Relaxed crystal structures

CaSnF6 (Fm-3m), relaxed in r2SCAN:
{"group": "Fm-3m", "cell": {"a": 8.427}, "sites": [["Ca", "4a", 0, 0, 0], ["Sn", "4b", 0.5, 0.5, 0.5], ["F", "24e", 0.2664, 0, 0]]}

GdScF6 (Fm-3m), relaxed in r2SCAN:
{"group": "Fm-3m", "cell": {"a": 8.478}, "sites": [["Gd", "4a", 0, 0, 0], ["Sc", "4b", 0.5, 0.5, 0.5], ["F", "24e", 0.2621, 0, 0]]}

YScF6 (Fm-3m), relaxed in r2SCAN:
{"group": "Fm-3m", "cell": {"a": 8.383}, "sites": [["Y", "4a", 0, 0, 0], ["Sc", "4b", 0.5, 0.5, 0.5], ["F", "24e", 0.2594, 0, 0]]}

CaReF6 (Fm-3m), relaxed in r2SCAN:
{"group": "Fm-3m", "cell": {"a": 8.399}, "sites": [["Ca", "4a", 0, 0, 0], ["Re", "4b", 0.5, 0.5, 0.5], ["F", "24e", 0.2671, 0, 0]]}

CaNbF6 (Fm-3m), relaxed in r2SCAN:
{"group": "Fm-3m", "cell": {"a": 8.47}, "sites": [["Ca", "4a", 0, 0, 0], ["Nb", "4b", 0.5, 0.5, 0.5], ["F", "24e", 0.2658, 0, 0]]}

CaMoF6 (Fm-3m), relaxed in r2SCAN:
{"group": "Fm-3m", "cell": {"a": 8.414}, "sites": [["Ca", "4a", 0, 0, 0], ["Mo", "4b", 0.5, 0.5, 0.5], ["F", "24e", 0.2673, 0, 0]]}
